Relaxed point defects in In2ZnGeN4 (I-4)

Each is one defect in a periodic cell, named by the atoms that it adds and removes. Nearby atoms may have rearranged, and its site needn't be the most stable one. Unless it was free, the lattice is the bulk crystal's, which may come from another functional.

One N vacancy (Ge8In16N31Zn8, charge +3), loosely relaxed in r2SCAN:
63
Lattice="-9.5088 0 0 0 -9.5088 0 -4.7544 -4.7544 9.4259" pbc="T T T"
Ge -7.134 -2.373 0.022
In -4.725 -0.008 0.01
N -3.392 -8.245 1.122
N -6.127 -6.029 1.129
N -1.328 -6.006 1.085
N -8.157 -3.484 1.127
N -3.405 -3.505 1.138
N -6.11 -1.231 1.124
N -1.396 -1.299 1.155
Zn -2.403 -9.521 2.364
In -4.742 -7.15 2.36
Zn -7.14 -4.725 2.362
Zn -2.385 -4.747 2.371
In -9.524 -2.4 2.369
In -4.734 -2.388 2.376
In -9.688 -6.987 2.518
Zn -6.958 -9.754 2.581
N -8.413 -10.553 3.599
N -3.644 -10.526 3.601
N -10.633 -8.507 3.587
N -5.871 -8.478 3.599
N -8.376 -5.767 3.596
N -3.651 -5.782 3.574
N -10.635 -3.739 3.6
N -5.873 -3.735 3.582
In -2.383 -11.883 4.71
Ge -9.497 -9.506 4.727
Ge -4.753 -9.521 4.73
In -7.129 -7.13 4.73
In -2.413 -7.117 4.722
Ge -4.758 -4.755 4.706
Ge -9.526 -4.747 4.729
In -7.121 -2.409 4.731
N -10.54 -10.616 5.834
N -5.791 -10.628 5.837
N -8.486 -8.387 5.835
N -3.752 -8.372 5.834
N -10.538 -5.886 5.832
N -5.78 -5.864 5.837
N -8.491 -3.64 5.839
N -3.734 -3.638 5.823
Zn -9.467 -11.857 7.02
Zn -4.759 -11.896 7.026
In -11.864 -9.433 7.013
In -11.901 -4.763 7.029
In -7.155 -4.77 7.048
In -7.133 -9.505 7.063
Zn -9.507 -7.131 7.066
Zn -4.779 -7.133 7.057
N -10.754 -12.944 8.279
N -6.003 -12.895 8.304
N -8.255 -10.864 8.307
N -13.013 -10.842 8.262
N -6.022 -8.153 8.301
N -10.779 -8.145 8.322
N -12.988 -6.082 8.322
N -8.252 -6.111 8.307
Ge -11.663 -11.656 9.166
In -4.956 -4.937 9.265
Ge -7.142 -11.888 9.424
In -14.252 -9.47 9.412
In -9.474 -9.469 9.41
Ge -7.156 -7.16 9.42

One N vacancy (Ge8In16N31Zn8, charge +1), loosely relaxed in r2SCAN:
63
Lattice="-9.5088 0 0 0 -9.5088 0 -4.7544 -4.7544 9.4259" pbc="T T T"
In -4.751 -9.504 -0.001
Ge -2.382 -7.128 0.001
In -0.014 -4.736 0.005
Ge -7.151 -2.364 0.014
In -9.494 -9.443 0.062
N -3.411 -8.244 1.118
N -6.131 -6.022 1.118
N -1.331 -6.037 1.122
N -8.164 -3.485 1.128
N -3.392 -3.485 1.122
N -6.12 -1.237 1.132
N -1.353 -1.247 1.125
In -9.436 -7.231 2.25
In -4.759 -7.135 2.349
Zn -2.389 -9.51 2.357
Zn -2.363 -4.768 2.352
Zn -7.147 -4.746 2.36
In -9.531 -2.387 2.357
In -4.739 -2.384 2.365
Zn -7.026 -9.689 2.529
N -8.411 -5.824 3.54
N -8.412 -10.564 3.617
N -3.644 -10.525 3.599
N -10.601 -8.488 3.562
N -5.879 -8.474 3.595
N -3.654 -5.775 3.57
N -10.631 -3.736 3.593
N -5.878 -3.73 3.583
Ge -9.514 -9.505 4.721
Ge -4.753 -9.503 4.726
In -7.147 -7.122 4.721
In -2.365 -7.123 4.654
Ge -9.519 -4.787 4.688
Ge -4.758 -4.756 4.704
In -7.135 -2.413 4.745
In -2.38 -2.379 4.71
N -10.544 -10.62 5.839
N -5.789 -10.62 5.833
N -8.49 -8.392 5.837
N -3.728 -8.351 5.817
N -10.545 -5.887 5.821
N -5.787 -5.866 5.826
N -8.502 -3.676 5.835
N -3.737 -3.636 5.825
In -11.882 -9.457 7.041
In -11.902 -4.772 7.041
Zn -9.508 -11.883 7.054
Zn -4.761 -11.888 7.055
In -7.136 -9.502 7.07
Zn -9.512 -7.128 7.067
Zn -4.759 -7.101 7.078
In -7.121 -4.763 7.082
N -10.802 -12.926 8.305
N -6.012 -12.904 8.311
N -8.261 -10.86 8.305
N -13.014 -10.819 8.27
N -10.786 -8.134 8.319
N -6.019 -8.146 8.298
N -13.02 -6.055 8.347
N -8.259 -6.102 8.306
Ge -11.869 -11.807 9.343
In -9.505 -9.487 9.417
Ge -7.128 -7.118 9.417

One N vacancy (Ge8In16N31Zn8, charge +2, atomic moments summing to 0.6 μB), relaxed in r2SCAN:
63
Lattice="-9.5088 0 0 0 -9.5088 0 -4.7544 -4.7544 9.4259" pbc="T T T"
Ge -7.146 -2.367 0.02
In -4.739 -0.002 0.004
N -3.403 -8.244 1.12
N -6.128 -6.023 1.123
N -1.331 -6.022 1.105
N -8.162 -3.486 1.129
N -3.393 -3.494 1.127
N -1.372 -1.269 1.14
N -6.116 -1.233 1.13
In -9.529 -7.153 2.347
Zn -2.398 -9.517 2.363
In -4.753 -7.143 2.355
Zn -2.371 -4.76 2.363
Zn -7.148 -4.739 2.363
In -9.532 -2.397 2.363
In -4.738 -2.388 2.369
Zn -7.002 -9.718 2.553
N -8.415 -10.564 3.611
N -3.647 -10.528 3.602
N -10.616 -8.503 3.578
N -5.879 -8.477 3.597
N -8.4 -5.807 3.561
N -3.653 -5.779 3.57
N -10.634 -3.741 3.599
N -5.876 -3.734 3.581
Ge -9.506 -9.508 4.727
Ge -4.755 -9.51 4.727
In -7.14 -7.124 4.727
In -2.381 -7.121 4.677
Ge -9.523 -4.779 4.703
Ge -4.758 -4.756 4.705
In -7.129 -2.415 4.738
In -2.381 -2.378 4.712
N -10.543 -10.62 5.839
N -5.793 -10.623 5.833
N -8.489 -8.39 5.837
N -3.741 -8.356 5.823
N -10.544 -5.889 5.828
N -5.782 -5.865 5.829
N -8.496 -3.668 5.836
N -3.736 -3.638 5.824
Zn -9.484 -11.874 7.032
Zn -4.762 -11.89 7.038
In -11.873 -9.441 7.025
In -11.904 -4.772 7.036
In -7.135 -9.502 7.066
Zn -9.509 -7.128 7.067
Zn -4.766 -7.107 7.074
In -7.127 -4.768 7.072
N -10.778 -12.933 8.289
N -6.011 -12.893 8.306
N -8.263 -10.86 8.305
N -13.017 -10.824 8.261
N -10.785 -8.138 8.321
N -6.02 -8.147 8.297
N -13.009 -6.06 8.346
N -8.256 -6.105 8.305
Ge -11.772 -11.733 9.256
Ge -7.143 -11.883 9.425
In -9.492 -9.474 9.412
In -4.759 -9.476 9.421
Ge -7.135 -7.131 9.416
In -4.82 -4.769 9.424

One Zn vacancy (Ge8In16N32Zn7, charge -2), relaxed in r2SCAN:
63
Lattice="-9.5088 0 0 0 -9.5088 0 -4.7544 -4.7544 9.4259" pbc="T T T"
Ge -7.145 -2.405 0.009
Ge -2.362 -2.349 0.007
N -8.154 -8.24 1.12
N -3.413 -8.249 1.121
N -6.092 -6.013 1.117
N -1.352 -6.022 1.12
N -8.186 -3.507 1.146
N -3.381 -3.486 1.135
N -6.125 -1.268 1.135
N -1.321 -1.246 1.144
In -4.753 -2.378 2.35
Zn -7.128 -9.508 2.36
Zn -2.378 -9.508 2.354
In -9.507 -7.132 2.364
In -4.754 -7.131 2.355
Zn -7.127 -4.758 2.352
Zn -2.379 -4.759 2.362
In -9.51 -2.377 2.359
N -8.379 -10.563 3.571
N -3.646 -10.535 3.596
N -10.616 -8.503 3.58
N -5.869 -8.473 3.594
N -8.399 -5.76 3.579
N -3.639 -5.792 3.595
N -10.637 -3.703 3.573
N -5.861 -3.731 3.596
In -7.117 -11.878 4.724
Ge -9.479 -9.522 4.709
Ge -4.755 -9.497 4.719
In -11.83 -7.128 4.742
In -7.185 -7.136 4.742
Ge -4.75 -4.769 4.72
Ge -9.533 -4.745 4.71
In -2.389 -2.386 4.725
N -10.538 -10.638 5.823
N -5.772 -10.61 5.85
N -8.46 -8.443 5.775
N -3.717 -8.387 5.829
N -5.79 -5.876 5.831
N -10.559 -5.819 5.777
N -3.735 -3.652 5.849
N -8.477 -3.625 5.822
Zn -9.508 -11.888 7.071
Zn -4.753 -11.887 7.069
In -11.839 -9.469 7.074
In -7.171 -9.46 7.065
Zn -4.754 -7.133 7.07
In -11.847 -4.804 7.065
In -7.175 -4.794 7.075
N -10.765 -12.925 8.311
N -6.029 -12.902 8.292
N -12.987 -10.868 8.291
N -8.251 -10.849 8.31
N -6.003 -8.162 8.32
N -13.016 -6.102 8.32
N -10.827 -8.179 8.363
N -8.19 -6.082 8.362
In -4.762 -14.249 9.414
Ge -11.871 -11.884 9.422
Ge -7.143 -11.888 9.424
In -14.254 -9.523 9.413
In -9.511 -9.449 9.389
In -9.503 -4.813 9.393

One Zn vacancy (Ge8In16N32Zn7, charge -1, atomic moments summing to 0.7 μB), loosely relaxed in r2SCAN:
63
Lattice="-9.5088 0 0 0 -9.5088 0 -4.7544 -4.7544 9.4259" pbc="T T T"
In -4.718 -4.751 0.001
Ge -7.154 -2.36 0.029
Ge -2.355 -2.385 0.025
In -4.777 -0.004 0.001
N -8.155 -8.236 1.113
N -3.405 -8.246 1.127
N -6.097 -6.011 1.119
N -1.349 -6.025 1.114
N -8.172 -3.51 1.124
N -3.388 -3.495 1.143
N -6.115 -1.256 1.142
N -1.33 -1.247 1.126
Zn -7.131 -9.498 2.367
Zn -2.373 -9.509 2.358
In -9.507 -7.133 2.366
In -4.753 -7.131 2.368
Zn -7.13 -4.757 2.357
Zn -2.376 -4.769 2.367
In -9.507 -2.379 2.355
In -4.753 -2.378 2.365
N -8.385 -10.56 3.563
N -3.639 -10.534 3.596
N -10.617 -8.503 3.578
N -5.867 -8.474 3.594
N -8.398 -5.762 3.576
N -3.641 -5.788 3.596
N -10.63 -3.71 3.563
N -5.867 -3.731 3.595
In -7.122 -11.873 4.719
Ge -9.477 -9.515 4.705
Ge -4.752 -9.499 4.717
In -11.827 -7.121 4.734
In -7.191 -7.144 4.738
Ge -9.533 -4.751 4.708
Ge -4.755 -4.766 4.719
In -2.383 -2.392 4.715
N -10.531 -10.639 5.815
N -5.768 -10.615 5.846
N -8.474 -8.433 5.79
N -3.715 -8.381 5.826
N -5.795 -5.88 5.831
N -10.553 -5.825 5.787
N -8.483 -3.626 5.818
N -3.739 -3.646 5.844
In -11.841 -9.481 7.035
In -7.173 -9.472 7.047
In -11.846 -4.787 7.048
In -7.18 -4.79 7.047
Zn -9.506 -11.887 7.063
Zn -4.753 -11.887 7.064
Zn -4.755 -7.133 7.064
N -10.774 -12.909 8.303
N -6.028 -12.922 8.287
N -8.24 -10.864 8.302
N -12.985 -10.847 8.286
N -6.014 -8.161 8.308
N -13.004 -6.101 8.305
N -10.838 -8.23 8.423
N -8.191 -6.043 8.419
In -4.751 -14.253 9.412
Ge -11.875 -11.878 9.42
Ge -7.136 -11.894 9.422
In -4.758 -9.519 9.41

One Ge vacancy (Ge7In16N32Zn8, charge -4), loosely relaxed in r2SCAN:
63
Lattice="-9.5088 0 0 0 -9.5088 0 -4.7544 -4.7544 9.4259" pbc="T T T"
In -9.511 -9.51 0.048
In -4.758 -9.507 0.004
Ge -7.146 -7.127 0.007
Ge -2.37 -2.384 0.006
N -8.147 -8.239 1.133
N -3.439 -8.224 1.082
N -6.095 -6.006 1.112
N -1.345 -6.011 1.102
N -8.17 -3.502 1.097
N -3.418 -3.506 1.113
N -6.072 -1.291 1.074
N -1.364 -1.277 1.131
Zn -7.106 -9.539 2.352
Zn -2.406 -9.492 2.351
In -9.549 -7.204 2.42
In -4.727 -7.106 2.369
Zn -2.366 -4.767 2.354
Zn -7.151 -4.747 2.351
In -4.786 -2.404 2.365
In -9.471 -2.308 2.423
N -8.269 -10.561 3.491
N -10.758 -8.455 3.489
N -3.679 -10.558 3.575
N -5.834 -8.464 3.576
N -8.401 -5.774 3.57
N -3.63 -5.763 3.605
N -5.881 -3.754 3.597
N -10.625 -3.738 3.569
In -11.843 -11.84 4.728
In -7.189 -11.834 4.682
Ge -4.756 -9.51 4.718
In -11.831 -7.188 4.69
In -7.18 -7.179 4.726
Ge -9.512 -4.755 4.705
Ge -4.758 -4.757 4.712
N -5.781 -10.621 5.85
N -5.76 -5.881 5.825
N -10.561 -5.831 5.847
N -8.464 -3.673 5.844
N -3.759 -3.629 5.821
N -10.588 -10.785 5.943
N -3.737 -8.397 5.853
N -8.449 -8.229 5.937
In -11.82 -9.556 6.999
In -7.216 -9.469 6.991
Zn -9.531 -11.921 7.073
Zn -4.751 -11.87 7.069
Zn -9.489 -7.091 7.077
Zn -4.766 -7.149 7.071
In -7.111 -4.784 7.055
In -11.916 -4.723 7.055
N -6.01 -12.926 8.311
N -13.015 -10.854 8.327
N -8.237 -10.873 8.292
N -6.019 -8.166 8.321
N -10.788 -8.15 8.289
N -13.014 -6.094 8.31
N -10.799 -12.95 8.351
N -8.227 -6.062 8.354
Ge -7.125 -11.877 9.42
In -9.511 -9.511 9.371
In -4.762 -9.509 9.42
Ge -11.895 -7.146 9.416

One Ge vacancy (Ge7In16N32Zn8, charge -2, atomic moments summing to 1.4 μB), loosely relaxed in r2SCAN:
63
Lattice="-9.5088 0 0 0 -9.5088 0 -4.7544 -4.7544 9.4259" pbc="T T T"
In -9.514 -9.502 0.032
Ge -2.371 -7.13 0.005
In -0.004 -4.756 0.002
Ge -7.152 -2.378 0.002
N -8.154 -8.228 1.118
N -3.437 -8.24 1.085
N -6.104 -6.006 1.11
N -1.346 -6.009 1.105
N -8.177 -3.487 1.117
N -3.416 -3.5 1.111
N -6.097 -1.27 1.101
N -1.377 -1.263 1.111
Zn -7.107 -9.483 2.334
Zn -7.15 -4.753 2.35
Zn -2.386 -9.478 2.363
In -9.559 -7.203 2.414
In -4.734 -7.111 2.356
Zn -2.372 -4.764 2.351
In -4.775 -2.395 2.358
In -9.524 -2.328 2.386
N -8.218 -10.625 3.45
N -10.704 -8.492 3.538
N -3.673 -10.545 3.575
N -5.85 -8.464 3.578
N -8.408 -5.774 3.572
N -3.638 -5.764 3.592
N -10.63 -3.728 3.58
N -5.878 -3.748 3.588
In -11.877 -11.855 4.696
In -7.143 -11.884 4.715
Ge -4.757 -9.506 4.711
In -11.84 -7.184 4.657
In -7.161 -7.15 4.69
Ge -9.515 -4.757 4.706
Ge -4.756 -4.759 4.703
N -5.772 -10.628 5.84
N -3.745 -8.383 5.834
N -5.775 -5.878 5.822
N -10.563 -5.842 5.833
N -8.467 -3.668 5.839
N -3.749 -3.629 5.82
N -10.622 -10.812 6.01
N -8.385 -8.224 6.01
In -11.865 -9.489 7.026
Zn -9.482 -11.94 7.101
Zn -4.748 -11.88 7.071
In -7.146 -9.525 7.051
Zn -9.551 -7.087 7.081
Zn -4.762 -7.137 7.067
In -7.113 -4.774 7.063
In -11.916 -4.743 7.053
N -10.795 -12.934 8.319
N -6.014 -12.917 8.306
N -8.24 -10.873 8.309
N -13.001 -10.842 8.302
N -6.017 -8.162 8.311
N -10.788 -8.143 8.309
N -13.018 -6.095 8.311
N -8.248 -6.094 8.312
Ge -11.896 -11.875 9.421
In -9.514 -9.509 9.394
Ge -7.134 -7.141 9.422
In -9.517 -4.755 9.42

One Ge vacancy (Ge7In16N32Zn8, charge -3, atomic moments summing to 0.7 μB), loosely relaxed in r2SCAN:
63
Lattice="-9.5088 0 0 0 -9.5088 0 -4.7544 -4.7544 9.4259" pbc="T T T"
In -9.511 -9.513 0.036
Ge -7.146 -7.128 0.003
Ge -2.369 -7.135 0
In -9.514 -4.751 0.016
Ge -2.377 -2.394 0.001
N -8.153 -8.24 1.128
N -3.431 -8.249 1.075
N -6.099 -6.009 1.113
N -1.356 -6.007 1.102
N -8.177 -3.491 1.111
N -3.422 -3.51 1.109
N -6.073 -1.288 1.071
N -1.368 -1.28 1.118
Zn -7.116 -9.538 2.344
In -4.716 -7.115 2.347
Zn -7.149 -4.743 2.348
Zn -2.383 -9.499 2.362
In -9.553 -7.199 2.402
Zn -2.37 -4.763 2.358
In -4.786 -2.403 2.363
In -9.478 -2.292 2.429
N -8.254 -10.551 3.5
N -10.759 -8.437 3.492
N -3.677 -10.556 3.575
N -5.835 -8.467 3.567
N -8.406 -5.778 3.569
N -3.638 -5.765 3.598
N -5.882 -3.755 3.596
N -10.622 -3.733 3.572
In -7.183 -11.851 4.675
In -11.833 -11.827 4.72
Ge -4.754 -9.511 4.712
In -11.853 -7.18 4.685
In -7.14 -7.148 4.662
Ge -9.515 -4.755 4.707
Ge -4.756 -4.756 4.704
N -5.773 -10.638 5.835
N -3.75 -8.391 5.845
N -5.775 -5.885 5.815
N -10.563 -5.842 5.84
N -8.469 -3.668 5.84
N -3.752 -3.629 5.811
N -10.61 -10.779 5.99
N -8.328 -8.149 6.063
In -11.866 -9.545 7.019
In -7.14 -9.541 7.047
Zn -9.523 -11.918 7.069
Zn -4.742 -11.884 7.066
Zn -9.564 -7.081 7.101
Zn -4.765 -7.141 7.067
In -7.115 -4.776 7.052
In -11.916 -4.718 7.052
N -10.797 -12.946 8.342
N -6.013 -12.927 8.303
N -13.031 -10.858 8.334
N -8.242 -10.883 8.297
N -10.803 -8.156 8.292
N -6.019 -8.17 8.31
N -13.015 -6.097 8.301
N -8.235 -6.095 8.317
In -9.52 -9.514 9.378
Ge -11.904 -7.141 9.423
In -9.515 -4.761 9.415

One Ge vacancy (Ge7In16N32Zn8, charge -1, atomic moments summing to 2.1 μB), loosely relaxed in r2SCAN:
63
Lattice="-9.5088 0 0 0 -9.5088 0 -4.7544 -4.7544 9.4259" pbc="T T T"
In -9.51 -9.512 0.018
Ge -2.366 -7.134 0.007
Ge -7.145 -2.381 0.008
In -4.758 -0.003 0
N -8.145 -8.239 1.107
N -3.42 -8.241 1.11
N -6.103 -6.008 1.112
N -1.343 -6.014 1.118
N -8.17 -3.497 1.12
N -3.412 -3.502 1.114
N -6.095 -1.27 1.112
N -1.366 -1.276 1.104
Zn -2.432 -9.56 2.318
Zn -7.092 -9.476 2.333
In -9.48 -7.137 2.362
In -4.744 -7.109 2.358
Zn -7.135 -4.752 2.355
Zn -2.374 -4.761 2.352
In -9.528 -2.363 2.373
In -4.773 -2.405 2.361
N -8.239 -10.616 3.425
N -10.825 -8.366 3.39
N -3.667 -10.556 3.586
N -5.846 -8.467 3.584
N -8.391 -5.775 3.591
N -3.638 -5.766 3.595
N -10.629 -3.739 3.586
N -5.879 -3.744 3.6
In -11.877 -11.874 4.704
In -7.151 -11.874 4.716
Ge -4.756 -9.511 4.714
In -7.147 -7.157 4.711
In -11.884 -7.126 4.731
Ge -9.509 -4.756 4.714
Ge -4.758 -4.757 4.714
N -5.776 -10.627 5.839
N -3.737 -8.39 5.838
N -5.77 -5.88 5.833
N -10.553 -5.846 5.844
N -8.469 -3.661 5.84
N -3.744 -3.634 5.831
N -10.625 -10.797 5.999
N -8.417 -8.239 5.98
In -11.866 -9.492 7.049
In -7.163 -9.52 7.042
Zn -9.479 -11.929 7.097
Zn -4.753 -11.883 7.07
Zn -9.541 -7.097 7.093
Zn -4.762 -7.141 7.075
In -7.114 -4.769 7.064
In -11.909 -4.74 7.069
N -10.779 -12.931 8.322
N -6.012 -12.919 8.311
N -13.004 -10.85 8.303
N -8.235 -10.876 8.315
N -6.021 -8.171 8.306
N -10.782 -8.146 8.316
N -13.01 -6.104 8.312
N -8.247 -6.093 8.316
Ge -11.886 -11.875 9.417
In -9.509 -9.512 9.398
In -4.757 -9.509 9.42
Ge -7.135 -7.148 9.417

One In vacancy (Ge8In15N32Zn8, charge -3), loosely relaxed in r2SCAN:
63
Lattice="-9.5088 0 0 0 -9.5088 0 -4.7544 -4.7544 9.4259" pbc="T T T"
Ge -7.131 -7.135 0.033
In -9.51 -4.756 0.009
Ge -2.378 -2.372 0.036
N -3.427 -8.223 1.109
N -6.085 -5.973 1.127
N -1.37 -6.013 1.121
N -8.142 -3.495 1.121
N -3.428 -3.532 1.13
N -6.085 -1.284 1.107
N -8.053 -8.218 1.153
N -1.457 -1.282 1.151
In -9.505 -7.238 2.238
In -9.515 -2.267 2.237
Zn -7.139 -9.504 2.301
Zn -2.37 -9.51 2.303
In -4.762 -7.117 2.349
Zn -7.159 -4.764 2.361
Zn -2.352 -4.746 2.361
In -4.75 -2.388 2.351
N -8.378 -10.535 3.59
N -3.651 -10.538 3.594
N -10.639 -8.479 3.592
N -5.859 -8.476 3.594
N -8.44 -5.808 3.567
N -3.636 -5.774 3.6
N -10.582 -3.699 3.566
N -5.876 -3.734 3.6
Ge -9.508 -9.509 4.692
Ge -4.754 -9.508 4.711
In -11.875 -7.115 4.731
In -7.149 -7.12 4.683
Ge -9.51 -4.754 4.708
Ge -4.754 -4.755 4.727
In -7.143 -2.393 4.731
In -2.361 -2.387 4.683
N -10.527 -10.63 5.819
N -5.786 -10.615 5.825
N -8.489 -8.388 5.818
N -3.724 -8.402 5.825
N -5.783 -5.887 5.826
N -8.452 -3.683 5.848
N -3.726 -3.622 5.825
N -10.565 -5.824 5.851
Zn -9.496 -11.914 7.054
Zn -4.758 -11.898 7.116
In -11.873 -9.503 7.068
In -7.145 -9.518 7.068
Zn -9.521 -7.108 7.055
Zn -4.753 -7.124 7.118
In -11.994 -4.758 7.179
In -7.027 -4.754 7.176
N -10.767 -12.893 8.295
N -6.05 -12.809 8.257
N -12.979 -10.839 8.308
N -8.287 -10.839 8.291
N -10.733 -8.18 8.291
N -6.044 -8.181 8.312
N -12.976 -6.208 8.262
N -8.252 -6.125 8.295
Ge -7.126 -11.889 9.383
In -9.509 -9.508 9.418
Ge -11.893 -7.13 9.382
In -9.509 -4.755 9.404

One In vacancy (Ge8In15N32Zn8, charge -2, atomic moments summing to 0.7 μB), loosely relaxed in r2SCAN:
63
Lattice="-9.5088 0 0 0 -9.5088 0 -4.7544 -4.7544 9.4259" pbc="T T T"
Ge -7.126 -7.132 0.018
In -9.51 -4.759 0.008
Ge -7.123 -2.392 0
Ge -2.386 -2.38 0.016
N -8.054 -8.222 1.143
N -3.426 -8.224 1.115
N -6.092 -5.977 1.122
N -1.369 -6.011 1.125
N -8.15 -3.5 1.133
N -3.426 -3.52 1.125
N -6.084 -1.277 1.118
N -1.454 -1.293 1.15
In -9.507 -7.234 2.244
Zn -7.14 -9.503 2.31
Zn -2.364 -9.502 2.305
In -9.514 -2.283 2.264
In -4.766 -7.117 2.352
Zn -7.159 -4.77 2.369
Zn -2.36 -4.745 2.36
In -4.746 -2.385 2.362
N -8.379 -10.533 3.591
N -3.637 -10.528 3.591
N -10.636 -8.481 3.589
N -5.862 -8.475 3.594
N -8.443 -5.814 3.568
N -3.639 -5.773 3.598
N -10.593 -3.702 3.57
N -5.874 -3.736 3.598
Ge -9.506 -9.507 4.694
Ge -4.753 -9.503 4.71
In -11.874 -7.116 4.715
In -7.15 -7.12 4.687
Ge -9.513 -4.754 4.708
Ge -4.755 -4.755 4.726
In -11.872 -2.384 4.692
In -7.142 -2.391 4.724
N -10.526 -10.628 5.821
N -5.78 -10.619 5.824
N -8.49 -8.387 5.821
N -3.721 -8.394 5.83
N -5.782 -5.886 5.83
N -8.455 -3.679 5.843
N -3.731 -3.622 5.828
N -10.567 -5.831 5.853
Zn -9.495 -11.91 7.05
Zn -4.756 -11.895 7.112
In -11.873 -9.509 7.064
In -7.142 -9.516 7.061
Zn -9.518 -7.11 7.054
Zn -4.763 -7.132 7.105
In -7.044 -4.756 7.159
In -11.973 -4.74 7.156
N -12.945 -6.236 8.245
N -10.763 -12.896 8.293
N -6.067 -12.8 8.254
N -12.981 -10.84 8.306
N -8.282 -10.839 8.289
N -10.748 -8.166 8.291
N -6.038 -8.179 8.307
N -8.255 -6.12 8.295
Ge -7.136 -11.879 9.402
In -9.511 -9.507 9.419
In -9.507 -4.752 9.41

One interstitial N atom (Ge8In16N33Zn8, charge +1, atomic moments summing to 1.5 μB), loosely relaxed in r2SCAN:
65
Lattice="-9.5088 0 0 0 -9.5088 0 -4.7544 -4.7544 9.4259" pbc="T T T"
In -4.761 -4.739 0.008
N -3.392 -8.302 1.044
N -1.283 -6.017 1.03
N -8.168 -8.246 1.097
N -6.171 -6.001 1.066
N -8.156 -3.481 1.111
N -3.409 -3.419 1.055
N -6.115 -1.257 1.119
N -1.354 -1.235 1.087
In -4.922 -7.337 2.123
Zn -2.152 -4.579 2.082
Zn -7.159 -9.509 2.336
Zn -2.383 -9.506 2.333
In -9.507 -7.119 2.33
Zn -7.142 -4.754 2.347
In -4.751 -2.368 2.349
In -9.51 -2.346 2.319
N -3.638 -5.7 2.751
N -8.409 -10.517 3.558
N -3.655 -10.509 3.579
N -10.621 -8.482 3.56
N -5.893 -8.46 3.601
N -8.409 -5.763 3.577
N -10.646 -3.71 3.561
N -5.883 -3.715 3.601
N -3.719 -5.843 4.052
In -2.394 -11.865 4.689
In -7.17 -11.845 4.691
Ge -9.503 -9.508 4.691
Ge -4.765 -9.497 4.711
In -7.149 -7.098 4.714
Ge -9.525 -4.737 4.686
In -11.773 -7.26 4.857
Ge -4.913 -4.617 4.908
N -10.542 -10.614 5.804
N -5.817 -10.598 5.812
N -8.499 -8.379 5.809
N -10.526 -5.842 5.84
N -8.524 -3.598 5.796
N -3.748 -8.409 5.863
N -5.861 -5.838 5.917
N -3.747 -3.565 5.882
Zn -9.53 -11.861 7.061
Zn -4.807 -11.824 7.073
In -11.869 -9.529 7.076
In -7.159 -9.488 7.063
Zn -9.508 -7.142 7.064
Zn -4.765 -7.119 7.069
In -11.898 -4.739 7.058
In -7.223 -4.69 7.087
N -10.784 -12.899 8.288
N -6.033 -12.894 8.274
N -13.021 -10.854 8.26
N -8.267 -10.844 8.303
N -10.778 -8.149 8.294
N -6.029 -8.14 8.28
N -13.004 -6.096 8.286
N -8.268 -6.1 8.26
Ge -11.935 -11.882 9.378
Ge -7.134 -11.874 9.395
In -14.226 -9.471 9.355
Ge -11.891 -7.121 9.412
Ge -7.13 -7.082 9.374
In -9.542 -4.799 9.36
In -4.766 -4.736 9.386

One interstitial N atom (Ge8In16N33Zn8, charge +3), loosely relaxed in r2SCAN:
65
Lattice="-9.5088 0 0 0 -9.5088 0 -4.7544 -4.7544 9.4259" pbc="T T T"
In -4.715 -9.506 0.022
Ge -7.12 -2.381 0.01
Ge -2.419 -2.415 -0.001
N -3.379 -8.234 1.119
N -6.059 -5.961 1.108
N -1.357 -5.971 1.059
N -8.154 -3.471 1.124
N -3.409 -3.51 1.134
N -6.071 -1.264 1.128
N -1.411 -1.315 1.149
N -8.22 -9.04 1.248
N -8.15 -7.895 1.181
Zn -2.384 -9.51 2.361
In -4.726 -7.129 2.353
Zn -7.13 -4.714 2.353
Zn -2.404 -4.722 2.373
In -9.519 -2.385 2.369
In -4.709 -2.41 2.393
In -9.792 -6.885 2.578
Zn -6.877 -9.842 2.669
N -8.405 -10.578 3.642
N -3.63 -10.525 3.596
N -10.645 -8.488 3.608
N -5.848 -8.476 3.597
N -3.641 -5.775 3.589
N -8.378 -5.736 3.603
N -10.635 -3.731 3.593
N -5.869 -3.736 3.595
In -11.883 -11.874 4.719
Ge -9.499 -9.493 4.729
Ge -4.733 -9.516 4.725
In -7.133 -7.128 4.707
Ge -4.752 -4.753 4.718
Ge -9.525 -4.722 4.734
In -2.422 -7.112 4.755
In -7.104 -2.422 4.765
N -10.531 -10.61 5.834
N -5.769 -10.622 5.836
N -8.478 -8.377 5.831
N -3.751 -8.374 5.835
N -10.531 -5.867 5.835
N -5.789 -5.864 5.833
N -8.508 -3.621 5.841
N -3.725 -3.634 5.83
Zn -4.743 -11.892 7.037
Zn -9.47 -11.843 7.027
In -11.856 -9.419 7.006
Zn -4.791 -7.16 7.018
In -7.196 -4.772 7.02
In -11.885 -4.744 7.047
In -7.118 -9.499 7.051
Zn -9.502 -7.122 7.059
N -12.991 -10.81 8.249
N -10.741 -12.92 8.292
N -6.019 -12.909 8.267
N -8.236 -10.858 8.286
N -10.764 -8.136 8.308
N -6.024 -8.141 8.3
N -12.97 -6.118 8.276
N -8.257 -6.109 8.31
In -5.053 -5.055 9.125
Ge -11.623 -11.594 9.159
Ge -7.132 -11.89 9.401
In -14.246 -9.46 9.403
In -9.446 -9.455 9.38
